Relaxed surfaces of Ga3Zn7Pt10 (Pmm2)

Miller indices refer to the conventional cell with roughly a = 3.6 Å, b = 5.7 Å, c = 14.2 Å. A slab's termination, or an adsorbate's site, needn't be the most stable one. Unless it was free, the lattice is the bulk crystal's, which may come from another functional.

A (120) slab (15 Ga, 50 Pt and 35 Zn atoms), relaxed in r2SCAN:
100
Lattice="9.0897 0 0 0 14.193 0 0 0 23.1003" pbc="T T F"
Ga 1.509 0.004 6.939
Ga 6.06 14.188 6.937
Zn 6.069 2.832 7.017
Zn 1.52 2.888 7.009
Zn 1.512 5.686 6.99
Ga 6.085 5.684 7.024
Zn 1.536 8.508 7.029
Zn 6.086 8.558 7.034
Zn 1.535 11.318 7.022
Zn 6.08 11.322 7.025
Pt 3.768 1.412 7.22
Pt 8.324 1.411 7.228
Pt 3.807 4.27 7.228
Pt 8.299 4.265 7.226
Pt 3.815 7.092 7.244
Pt 8.305 7.096 7.242
Pt 3.797 9.934 7.219
Pt 8.351 9.935 7.227
Pt 3.777 12.789 7.229
Pt 8.325 12.786 7.235
Ga 3.491 -0.001 9.316
Ga 8.035 0.004 9.319
Zn 3.502 2.841 9.342
Pt 1.249 4.267 9.333
Ga 3.507 5.683 9.33
Pt 1.252 7.089 9.331
Pt 1.252 9.938 9.333
Pt 5.797 9.939 9.343
Zn 3.506 11.326 9.348
Pt 1.24 1.412 9.355
Pt 5.785 1.41 9.366
Zn 8.048 2.872 9.353
Pt 5.784 4.257 9.363
Zn 8.039 5.68 9.364
Pt 5.789 7.1 9.363
Zn 3.504 8.55 9.354
Zn 8.051 8.521 9.363
Zn 8.05 11.321 9.353
Pt 1.239 12.788 9.36
Pt 5.791 12.788 9.359
Pt 3.052 1.409 11.549
Pt 3.049 4.264 11.527
Pt 3.047 7.095 11.528
Pt 3.056 9.939 11.549
Pt 3.057 12.787 11.548
Pt 7.606 1.409 11.552
Zn 0.784 2.861 11.55
Zn 5.329 2.872 11.55
Pt 7.608 4.264 11.573
Ga 0.784 5.696 11.55
Zn 5.329 5.692 11.55
Pt 7.61 7.095 11.573
Zn 0.784 8.544 11.55
Zn 5.329 8.527 11.55
Pt 7.602 9.939 11.552
Zn 0.784 11.307 11.55
Zn 5.329 11.309 11.55
Pt 7.601 12.787 11.553
Ga 0.784 14.187 11.55
Ga 5.329 14.186 11.55
Pt 0.328 1.412 13.745
Pt 4.872 1.41 13.734
Zn 2.61 2.872 13.748
Pt 4.874 4.257 13.737
Zn 2.619 5.68 13.737
Pt 4.868 7.1 13.738
Zn 2.607 8.521 13.737
Zn 7.153 8.55 13.747
Zn 2.608 11.321 13.747
Pt 0.329 12.788 13.74
Pt 4.867 12.788 13.741
Ga 2.623 0.004 13.781
Ga 7.167 -0.001 13.785
Zn 7.156 2.841 13.758
Pt 0.319 4.267 13.768
Ga 7.151 5.683 13.77
Pt 0.316 7.089 13.77
Pt 0.316 9.938 13.767
Pt 4.861 9.939 13.757
Zn 7.152 11.326 13.752
Pt 2.333 1.411 15.872
Pt 6.889 1.412 15.881
Pt 2.358 4.265 15.875
Pt 6.85 4.27 15.872
Pt 2.352 7.096 15.858
Pt 6.843 7.092 15.857
Pt 2.307 9.935 15.873
Pt 6.861 9.934 15.881
Pt 2.333 12.786 15.865
Pt 6.881 12.789 15.871
Zn 4.589 2.832 16.083
Zn 0.048 2.888 16.092
Zn 0.056 5.686 16.11
Ga 4.573 5.684 16.077
Zn 0.032 8.508 16.072
Zn 4.572 8.558 16.066
Zn 0.033 11.318 16.078
Zn 4.578 11.322 16.075
Ga 0.059 0.004 16.161
Ga 4.598 14.188 16.163

A (105) slab (15 Ga, 50 Pt and 35 Zn atoms), relaxed in r2SCAN with the first 20 atoms held:
100
Lattice="5.6826 0 0 0 22.7158 0 0 0 23.1645" pbc="T T F"
Zn 0 1.524 11.546
Zn 2.841 1.521 11.543
Pt 1.421 3.834 11.595
Pt 4.261 3.834 11.595
Ga 0 6.092 11.578
Ga 2.841 6.096 11.583
Pt 1.422 8.365 11.579
Pt 4.261 8.365 11.579
Zn 0 10.654 11.6
Zn 2.841 10.671 11.622
Pt 1.414 12.918 11.591
Pt 4.268 12.918 11.591
Ga 0 15.198 11.602
Zn 2.841 15.195 11.597
Pt 1.415 17.455 11.583
Pt 4.268 17.455 11.583
Zn 0 19.747 11.609
Zn 2.841 19.73 11.588
Pt 1.422 22 11.585
Pt 4.261 22 11.585
Zn 0 6.836 6.973
Zn 2.841 6.836 6.977
Ga 0 11.384 6.997
Ga 2.841 11.384 7.017
Zn 0 15.885 7.034
Zn 0 2.31 7.068
Zn 2.841 2.307 7.069
Zn 2.841 15.903 7.067
Ga 0 20.474 7.068
Zn 2.841 20.46 7.079
Pt 1.419 9.126 7.244
Pt 4.264 9.126 7.244
Pt 1.42 4.589 7.26
Pt 4.262 4.589 7.26
Pt 1.422 13.563 7.271
Pt 4.261 13.563 7.271
Pt 1.41 18.177 7.283
Pt 4.272 18.177 7.283
Pt 1.414 22.697 7.285
Pt 4.269 22.697 7.285
Pt 1.42 2.024 9.354
Pt 4.263 2.024 9.354
Zn 0 4.254 9.356
Zn 2.841 4.251 9.356
Pt 1.422 6.6 9.373
Pt 4.261 6.6 9.373
Ga 0 8.839 9.355
Ga 2.841 8.842 9.351
Pt 1.422 11.077 9.421
Pt 4.26 11.077 9.421
Zn 0 13.352 9.396
Zn 2.841 13.374 9.415
Pt 1.412 15.64 9.367
Pt 4.271 15.64 9.367
Ga 0 17.906 9.383
Zn 2.841 17.898 9.4
Pt 1.419 20.175 9.395
Pt 4.264 20.175 9.395
Zn 2.841 22.445 9.399
Zn 0 22.455 9.419
Pt 1.421 1.128 13.748
Pt 4.261 1.128 13.748
Ga 0 3.357 13.806
Ga 2.841 3.361 13.807
Pt 1.419 5.607 13.805
Pt 4.263 5.607 13.805
Zn 0 7.926 13.79
Zn 2.841 7.935 13.812
Pt 1.418 10.177 13.787
Pt 4.265 10.177 13.787
Ga 0 12.464 13.808
Zn 2.841 12.467 13.788
Pt 1.412 14.709 13.802
Pt 4.271 14.709 13.802
Zn 0 17.042 13.801
Zn 2.841 17.02 13.782
Pt 1.423 19.28 13.816
Pt 4.259 19.28 13.816
Zn 0 21.541 13.751
Zn 2.841 21.539 13.751
Pt 1.42 3.089 15.914
Pt 4.262 3.089 15.914
Pt 1.413 7.66 15.913
Pt 4.27 7.66 15.913
Pt 1.411 12.163 15.905
Pt 4.272 12.163 15.905
Pt 1.423 16.718 15.897
Pt 4.26 16.718 15.897
Pt 1.42 21.359 15.893
Pt 4.262 21.359 15.893
Ga 0 0.82 16.146
Ga 2.841 0.821 16.141
Ga 0 9.884 16.142
Zn 2.841 9.891 16.125
Zn 2.841 14.435 16.118
Zn 0 18.999 16.086
Zn 2.841 18.997 16.087
Zn 0 5.387 16.187
Zn 2.841 5.394 16.185
Zn 0 14.454 16.154

A (001) slab (6 Ga, 20 Pt and 14 Zn atoms), relaxed in r2SCAN with the first 20 atoms held:
40
Lattice="5.6826 0 0 0 7.0944 0 0 0 28.4194" pbc="T T F"
Pt 1.414 1.774 11.385
Pt 4.268 1.774 11.385
Pt 1.414 5.321 11.385
Pt 4.268 5.321 11.385
Ga 0 0 12.819
Zn 2.841 0 12.813
Ga 0 3.547 12.819
Zn 2.841 3.547 12.813
Pt 1.415 1.774 14.214
Pt 4.268 1.774 14.214
Pt 1.415 5.321 14.214
Pt 4.268 5.321 14.214
Zn 2.841 0 15.639
Zn 2.841 3.547 15.639
Zn 0 0 15.666
Zn 0 3.547 15.666
Pt 1.422 1.774 17.055
Pt 4.261 1.774 17.055
Pt 1.422 5.321 17.055
Pt 4.261 5.321 17.055
Ga 0 0 7.382
Ga 2.841 3.547 7.395
Pt 1.423 1.767 8.535
Pt 4.259 1.767 8.535
Pt 1.423 5.327 8.535
Pt 4.259 5.327 8.535
Zn 2.841 0 9.812
Zn 0 3.547 9.768
Zn 0 0 10.02
Zn 2.841 3.547 10.046
Zn 2.841 0 18.385
Zn 0 3.547 18.389
Zn 0 0 18.62
Zn 2.841 3.547 18.613
Pt 1.421 1.775 19.896
Pt 4.262 1.775 19.896
Pt 1.421 5.32 19.896
Pt 4.262 5.32 19.896
Ga 2.841 0 21.039
Ga 0 3.547 21.041

A (103) slab (12 Ga, 40 Pt and 28 Zn atoms), relaxed in r2SCAN with the first 32 atoms held:
80
Lattice="5.6826 0 0 0 17.7394 0 0 0 25.0091" pbc="T T F"
Zn 0 2.583 10.534
Zn 2.841 2.561 10.518
Pt 1.422 11.422 10.511
Pt 4.261 11.422 10.511
Pt 1.415 0.356 11.082
Pt 4.268 0.356 11.082
Ga 0 9.22 11.077
Ga 2.841 9.225 11.081
Pt 1.421 7.038 11.658
Pt 4.261 7.038 11.658
Ga 0 15.916 11.664
Zn 2.841 15.911 11.66
Zn 0 4.789 12.188
Zn 2.841 4.785 12.186
Pt 1.414 13.705 12.223
Pt 4.268 13.705 12.223
Pt 1.422 2.63 12.786
Pt 4.261 2.63 12.786
Zn 0 11.515 12.798
Zn 2.841 11.537 12.814
Pt 1.422 9.294 13.349
Pt 4.261 9.294 13.349
Zn 2.841 0.433 13.356
Zn 0 0.455 13.372
Ga 0 7.092 13.915
Ga 2.841 7.097 13.919
Pt 1.415 15.968 13.92
Pt 4.268 15.968 13.92
Pt 1.421 4.91 14.496
Pt 4.261 4.91 14.496
Ga 0 13.788 14.502
Zn 2.841 13.783 14.498
Pt 1.422 6.582 7.327
Pt 4.26 6.582 7.327
Zn 0 15.027 7.328
Zn 2.841 15.044 7.338
Zn 0 4.473 7.601
Zn 2.841 4.471 7.597
Pt 1.422 13.024 7.908
Pt 4.26 13.024 7.908
Ga 0 10.966 8.064
Ga 2.841 10.968 8.078
Pt 1.418 2.404 8.363
Pt 4.264 2.404 8.363
Zn 2.841 0.295 8.632
Ga 0 0.326 8.664
Pt 1.42 9.031 8.853
Pt 4.262 9.031 8.853
Pt 1.413 15.951 9.28
Pt 4.27 15.951 9.28
Zn 0 6.849 9.394
Zn 2.841 6.851 9.395
Pt 1.421 4.733 9.991
Pt 4.262 4.733 9.991
Zn 0 13.656 9.994
Zn 2.841 13.686 10.005
Zn 2.841 2.648 14.993
Zn 0 2.653 14.993
Pt 1.417 11.618 14.975
Pt 4.266 11.618 14.975
Zn 0 9.482 15.599
Zn 2.841 9.495 15.617
Pt 1.421 0.4 15.695
Pt 4.262 0.4 15.695
Pt 1.42 7.322 16.148
Pt 4.263 7.322 16.148
Zn 0 16.086 16.448
Zn 2.841 16.054 16.371
Pt 1.406 13.93 16.655
Pt 4.276 13.93 16.655
Ga 0 5.374 16.923
Ga 2.841 5.373 16.914
Pt 1.421 3.312 17.085
Pt 4.262 3.312 17.085
Zn 2.841 11.913 17.424
Ga 0 11.898 17.46
Zn 0 1.289 17.642
Zn 2.841 1.288 17.642
Pt 1.411 9.833 17.671
Pt 4.272 9.833 17.671
